Relaxed surfaces of Rb2SnCd3P4 (P-3m1)

Miller indices refer to the conventional cell with roughly a = 8.5 Å, c = 8.2 Å. A slab's termination, or an adsorbate's site, needn't be the most stable one. Unless it was free, the lattice is the bulk crystal's, which may come from another functional.

A (02-21) slab (24 Cd, 32 P, 16 Rb and 8 Sn atoms), relaxed in r2SCAN+rVV10:
80
Lattice="8.5196 0 0 -4.2598 17.8723 0 0 0 28.0235" pbc="T T F"
Rb 4.26 7.27 7.961
Cd 1.909 2.319 8.362
Cd 6.611 2.319 8.362
P -2.159 9.903 8.542
P 2.159 9.903 8.542
Sn 4.26 11.206 8.462
Cd 0 11.343 8.46
Rb -2.006 16.311 8.51
Rb 2.006 16.311 8.51
Rb 0 7.42 8.565
P 0 0.753 8.665
P 4.26 1.359 8.723
P 2.187 4.802 8.94
P 6.332 4.802 8.94
P 4.26 13.602 8.883
P 0 13.777 9.068
Sn 4.26 3.676 9.951
Cd 0 4.133 10.11
Cd -2.107 12.956 10.174
Cd 2.107 12.956 10.174
Cd 4.26 0.645 11.216
Sn 0 0.735 11.23
Cd -2.104 9.711 11.172
Cd 2.104 9.711 11.172
P 0 8.472 12.043
P -2.165 17.402 12.049
P 2.165 17.402 12.049
Rb 2.227 5.998 12.221
Rb 6.292 5.998 12.221
P 4.26 8.754 12.213
P 0 3.031 12.381
Rb 0 14.862 12.383
P 4.26 3.339 12.476
Rb 4.26 14.879 12.457
P -2.189 12.231 12.603
P 2.189 12.231 12.603
Cd 0 11.082 13.278
Cd 2.196 2.081 13.361
Cd 6.323 2.081 13.361
Sn 4.26 11.003 13.412
Sn 0 8.191 14.611
Cd 4.26 8.112 14.746
Cd -2.064 17.113 14.663
Cd 2.064 17.113 14.663
P 2.071 6.963 15.42
P 6.449 6.963 15.42
P 0 15.854 15.547
Rb 0 4.314 15.566
Rb 4.26 4.332 15.641
P 4.26 16.163 15.642
P 0 10.439 15.811
Rb -2.033 13.196 15.803
Rb 2.033 13.196 15.803
P 2.095 1.792 15.975
P 6.425 1.792 15.975
P 4.26 10.721 15.98
Sn 0 0.587 16.794
Cd 4.26 0.676 16.807
Cd -2.156 9.483 16.851
Cd 2.156 9.483 16.851
Cd 2.153 6.238 17.849
Cd 6.367 6.238 17.849
Cd 4.26 15.061 17.914
Sn 0 15.518 18.073
P 4.26 5.417 18.956
P 0 5.592 19.141
P -2.072 14.392 19.083
P 2.072 14.392 19.083
P 0 17.835 19.301
P 0 0.568 19.359
Rb 2.254 2.883 19.514
Rb 6.266 2.883 19.514
P -2.101 9.291 19.481
P 2.101 9.291 19.481
Rb 4.26 11.773 19.458
Cd 4.26 7.851 19.563
Sn 0 7.988 19.561
Cd -2.351 16.874 19.662
Cd 2.351 16.874 19.662
Rb 0 11.924 20.062

A (01-11) slab (12 Cd, 16 P, 8 Rb and 4 Sn atoms), relaxed in r2SCAN+rVV10:
40
Lattice="8.5196 0 0 -4.2598 10.9856 0 0 0 26.8329" pbc="T T F"
Rb 1.741 2.736 7.728
P 4.293 4.622 8.332
Cd -2.346 6.235 8.571
Cd 2.438 6.29 8.616
P 0.037 5.348 8.682
P -2.06 8.484 9.857
P 2.119 8.499 9.905
Rb -0.024 0.075 10.537
Sn 0.03 7.145 10.521
Rb 4.301 0.03 10.62
Cd -0.015 3.886 10.809
Sn 4.282 3.911 10.784
Cd 4.301 7.482 10.78
P 2.164 2.531 11.193
P 6.372 2.533 11.216
P 4.271 5.739 12.606
P 0.007 6.047 12.848
Cd 6.467 4.554 13.249
Cd 2.07 4.58 13.265
Rb -2.108 8.518 13.408
Rb 2.152 8.498 13.425
Cd 2.07 1.45 13.568
Cd 6.467 1.476 13.584
P -4.253 10.968 13.985
P 4.271 0.291 14.227
P 2.164 3.5 15.64
P 6.372 3.497 15.617
Cd -0.015 2.144 16.024
Sn 4.282 2.119 16.048
Cd 0.041 9.534 16.052
Rb 4.301 6 16.213
Rb -0.024 5.956 16.296
Sn 4.29 9.871 16.312
P -2.141 8.516 16.928
P 2.2 8.531 16.975
P 0.037 0.683 18.151
Cd -1.822 10.726 18.217
Cd 1.914 10.78 18.262
P 4.293 1.408 18.501
Rb 1.741 3.294 19.104

A (10-10) slab (12 Cd, 16 P, 8 Rb and 4 Sn atoms), relaxed in r2SCAN+rVV10 with the first 18 atoms held:
40
Lattice="8.1391 0 0 0 8.5196 0 0 0 30.6564" pbc="T T F"
P 2.261 4.26 12.815
P 2.517 0 12.869
Sn 5.066 0 12.869
Cd 5.127 4.26 12.924
P 5.878 2.083 14.071
Cd 3.012 2.178 14.126
Cd 3.012 6.342 14.126
P 5.878 6.437 14.071
Rb 0 0 15.328
Rb 0 4.26 15.328
Cd 5.127 2.178 16.53
Cd 5.127 6.342 16.53
P 2.261 2.083 16.585
P 2.261 6.437 16.585
Cd 3.012 4.26 17.732
Sn 3.073 0 17.788
P 5.622 0 17.788
P 5.878 4.26 17.842
Rb 0.053 0 7.69
P 2.331 2.174 8.965
P 2.331 6.345 8.965
Cd 4.8 1.908 9.565
Cd 4.8 6.611 9.565
Cd 2.46 0 10.337
Sn 2.909 4.26 10.329
P 5.513 4.26 10.321
P 6.128 0 10.477
Rb 8.088 2.311 11.521
Rb 8.088 6.208 11.521
Rb 0.022 2.244 19.068
Rb 0.022 6.275 19.068
P 2.018 0 20.143
Sn 5.171 4.26 20.293
Cd 5.771 0 20.371
P 2.532 4.26 20.352
Cd 3.331 1.893 21.065
Cd 3.331 6.626 21.065
P 5.797 2.207 21.674
P 5.797 6.312 21.674
Rb 0.024 4.26 22.892

A (0001) slab (12 Cd, 16 P, 8 Rb and 4 Sn atoms), relaxed in r2SCAN+rVV10 with the first 20 atoms held:
40
Lattice="8.5196 0 0 -4.2598 7.3782 0 0 0 32.1783" pbc="T T F"
Sn 4.26 2.459 13.016
Cd 0 2.404 13.077
Cd -2.178 6.176 13.077
Cd 2.178 6.176 13.077
P 0 4.919 13.572
P 2.177 1.257 13.828
P 6.343 1.257 13.828
P 4.26 4.865 13.828
Rb 0 0 16.089
Rb 4.26 0 16.089
Rb -2.13 3.689 16.089
Rb 2.13 3.689 16.089
P 0 2.514 18.35
P -2.083 6.121 18.35
P 2.083 6.121 18.35
P 4.26 2.459 18.606
Cd 2.082 1.202 19.101
Cd 6.438 1.202 19.101
Cd 4.26 4.974 19.101
Sn 0 4.919 19.162
Rb 2.252 3.516 8.167
Rb 6.268 3.516 8.167
P -2.081 6.095 10.067
P 2.081 6.095 10.067
P 0 2.488 10.167
P 4.26 2.433 10.477
Cd 2.078 1.12 10.882
Cd 6.441 1.12 10.882
Cd 4.26 5.021 10.935
Sn 0 4.939 10.967
Sn 4.26 2.486 21.237
Cd -2.217 6.143 21.23
Cd 2.217 6.143 21.23
Cd 0 2.405 21.326
P 0 4.906 21.683
P 2.184 1.246 22.057
P 6.336 1.246 22.057
P 4.26 4.855 22.115
Rb 0 7.086 23.991
Rb 0 0.029 24.076

A (10-10) slab (24 Cd, 32 P, 16 Rb and 8 Sn atoms), relaxed in r2SCAN+rVV10:
80
Lattice="8.1391 0 0 0 17.0392 0 0 0 30.6564" pbc="T T F"
Rb 0.01 8.155 7.661
Rb 8.039 13.068 7.773
P 2.336 2.223 8.886
P 2.333 6.317 8.983
P 2.258 10.713 8.965
P 2.333 14.846 8.976
Cd 4.797 1.876 9.457
Cd 4.803 6.584 9.538
Cd 4.759 10.429 9.508
Cd 4.789 15.177 9.543
Cd 2.317 0.068 10.206
P 5.565 12.774 10.221
Sn 2.925 4.214 10.34
P 5.53 4.25 10.255
Cd 2.421 8.495 10.31
P 6.173 0.004 10.392
P 6.13 8.535 10.379
Sn 2.926 12.797 10.352
Rb 8.07 2.342 11.417
Rb 8.081 6.192 11.519
Rb 8.119 10.776 11.6
Rb 8.135 14.821 11.61
Sn 5.086 0.018 12.72
P 2.52 0.008 12.779
P 2.254 4.249 12.84
Cd 5.092 4.25 12.821
P 2.549 8.526 12.842
Sn 5.107 8.516 12.781
P 2.299 12.785 12.839
Cd 5.124 12.797 12.831
P 5.865 2.084 14.01
P 5.87 6.426 14.021
P 5.876 10.618 14.02
P 5.856 14.972 14.019
Cd 2.988 2.149 14.147
Cd 2.998 6.335 14.14
Cd 3.006 14.915 14.141
Cd 3.01 10.692 14.152
Rb 0 0.028 15.328
Rb 0 4.233 15.328
Rb 0 8.505 15.328
Rb 0 12.809 15.328
Cd 5.151 2.149 16.509
Cd 5.141 6.335 16.517
Cd 5.129 10.692 16.504
Cd 5.133 14.915 16.516
P 2.274 2.084 16.647
P 2.269 6.426 16.635
P 2.263 10.618 16.636
P 2.283 14.972 16.637
P 5.885 4.249 17.816
Cd 3.047 4.25 17.835
P 5.59 8.526 17.815
Cd 3.015 12.797 17.825
P 5.84 12.785 17.817
Sn 3.053 0.018 17.937
P 5.62 0.008 17.877
Sn 3.032 8.516 17.876
Rb 0.004 14.821 19.047
Rb 0.058 6.192 19.137
Rb 0.02 10.776 19.056
Rb 0.069 2.342 19.239
P 1.966 0.004 20.265
Sn 5.214 4.214 20.316
P 2.009 8.535 20.277
Cd 5.718 8.495 20.346
Sn 5.213 12.797 20.304
P 2.609 4.25 20.402
P 2.574 12.774 20.435
Cd 5.822 0.068 20.45
Cd 3.336 6.584 21.119
Cd 3.38 10.429 21.149
Cd 3.35 15.177 21.113
Cd 3.342 1.876 21.2
P 5.807 6.317 21.674
P 5.881 10.713 21.692
P 5.806 14.846 21.68
P 5.804 2.223 21.77
Rb 0.1 13.068 22.883
Rb 8.129 8.155 22.995

A (0001) slab (12 Cd, 16 P, 8 Rb and 4 Sn atoms), relaxed in r2SCAN+rVV10:
40
Lattice="8.5196 0 0 -4.2598 7.3782 0 0 0 30.1848" pbc="T T F"
Sn 4.26 2.459 7.875
Cd 0 2.593 7.962
Cd -2.014 6.082 7.962
Cd 2.014 6.082 7.962
P 2.152 1.242 8.243
P 6.368 1.242 8.243
P 4.26 4.894 8.243
P 0 4.919 8.767
Rb 0 0 10.807
Rb 4.26 0.096 10.952
Rb 2.213 3.641 10.952
Rb 6.307 3.641 10.952
P 0 2.489 13.214
P -2.105 6.134 13.214
P 2.105 6.134 13.214
P 4.26 2.459 13.616
Cd 2.068 1.194 14.032
Cd 6.451 1.194 14.032
Sn 0 4.919 14.007
Cd 4.26 4.99 14.032
Cd 0 2.388 16.153
Sn 4.26 2.459 16.178
Cd -2.191 6.184 16.153
Cd 2.191 6.184 16.153
P 0 4.919 16.568
P 2.155 1.244 16.971
P 6.364 1.244 16.971
P 4.26 4.89 16.971
Rb -2.047 3.737 19.233
Rb 2.047 3.737 19.233
Rb 0 7.282 19.233
Rb 0 0 19.378
P 4.26 2.459 21.418
P 0 2.484 21.942
P -2.108 6.136 21.942
P 2.108 6.136 21.942
Cd 2.246 1.297 22.223
Cd 6.274 1.297 22.223
Cd 4.26 4.785 22.223
Sn 0 4.919 22.31

A (02-21) slab (36 Cd, 48 P, 24 Rb and 12 Sn atoms), relaxed in r2SCAN+rVV10 with the first 40 atoms held:
120
Lattice="8.5196 0 0 -4.2598 17.8723 0 0 0 34.7436" pbc="T T F"
Cd 4.26 8.103 14.746
Sn 0 8.181 14.72
Cd -2.082 17.074 14.67
Cd 2.082 17.074 14.67
P 2.083 6.945 15.48
P 6.437 6.945 15.48
P 0 15.848 15.554
P 4.26 16.103 15.611
Rb 0 4.367 15.692
Rb 4.26 4.367 15.692
Rb -2.13 13.303 15.692
Rb 2.13 13.303 15.692
P 0 10.504 15.773
P 4.26 10.759 15.829
P 2.083 1.789 15.903
P 6.437 1.789 15.903
Cd 4.26 0.631 16.638
Sn 0 0.553 16.663
Cd -2.178 9.533 16.713
Cd 2.178 9.533 16.713
Cd 2.178 6.615 18.03
Cd 6.342 6.615 18.03
Cd 4.26 15.517 18.106
Sn 0 15.595 18.08
P -2.083 14.358 18.84
P 2.083 14.358 18.84
P 4.26 5.389 18.914
P 0 5.644 18.971
P 4.26 0.044 19.133
Rb 2.13 2.844 19.052
Rb 6.39 2.844 19.052
Rb 0 11.78 19.052
Rb 4.26 11.78 19.052
P 0 0.3 19.189
P -2.083 9.203 19.263
P 2.083 9.203 19.263
Sn 0 7.966 20.023
Cd 4.26 8.044 19.998
Cd -2.178 16.946 20.073
Cd 2.178 16.946 20.073
Rb 4.26 7.254 7.958
Cd 1.908 2.321 8.366
Cd 6.612 2.321 8.366
Sn 4.26 11.171 8.443
Cd 0 11.323 8.423
Rb 0 7.396 8.544
P -2.151 9.875 8.532
P 2.151 9.875 8.532
Rb -2.006 16.315 8.468
Rb 2.006 16.315 8.468
P 0 0.751 8.662
P 4.26 1.362 8.727
P 4.26 13.574 8.807
P 2.189 4.802 8.939
P 6.331 4.802 8.939
P 0 13.773 8.979
Sn 4.26 3.682 9.955
Cd 0 4.134 10.102
Cd -2.097 12.947 10.098
Cd 2.097 12.947 10.098
Cd 4.26 0.629 11.208
Sn 0 0.732 11.227
Cd -2.087 9.652 11.157
Cd 2.087 9.652 11.157
P -2.164 17.393 12.046
P 2.164 17.393 12.046
P 0 8.443 12.122
P 4.26 8.704 12.19
Rb 2.207 5.972 12.253
Rb 6.313 5.972 12.253
Rb 0 14.849 12.337
P 0 3.037 12.369
Rb 4.26 14.871 12.361
P 4.26 3.353 12.48
P -2.181 12.222 12.521
P 2.181 12.222 12.521
Cd 0 11.063 13.231
Cd 2.197 2.084 13.319
Cd 6.323 2.084 13.319
Sn 4.26 10.998 13.287
Cd -2.197 14.063 21.424
Cd 2.197 14.063 21.424
Cd 0 5.085 21.512
Sn 4.26 5.149 21.456
P 2.181 3.926 22.222
P 6.339 3.926 22.222
P 4.26 12.794 22.264
Rb 0 1.299 22.406
Rb 4.26 1.277 22.383
P 0 13.111 22.375
Rb -2.207 10.175 22.49
Rb 2.207 10.175 22.49
P 4.26 7.444 22.554
P 0 7.704 22.622
P -2.096 16.627 22.698
P 2.096 16.627 22.698
Sn 0 15.416 23.516
Cd 4.26 15.518 23.536
Cd 2.087 6.496 23.586
Cd 6.432 6.496 23.586
Cd 2.097 3.201 24.645
Cd 6.422 3.201 24.645
Cd 0 12.014 24.642
Sn 4.26 12.465 24.789
P 0 2.375 25.765
P -2.189 11.346 25.805
P 2.189 11.346 25.805
P 4.26 2.574 25.936
P 4.26 14.785 26.017
P 0 15.396 26.081
P 2.151 6.273 26.211
P 6.368 6.273 26.211
Rb 0 8.752 26.2
Cd 0 4.825 26.32
Sn 4.26 4.977 26.301
Rb -2.254 17.705 26.275
Rb 2.254 17.705 26.275
Cd -1.908 13.827 26.378
Cd 1.908 13.827 26.378
Rb 4.26 8.893 26.785
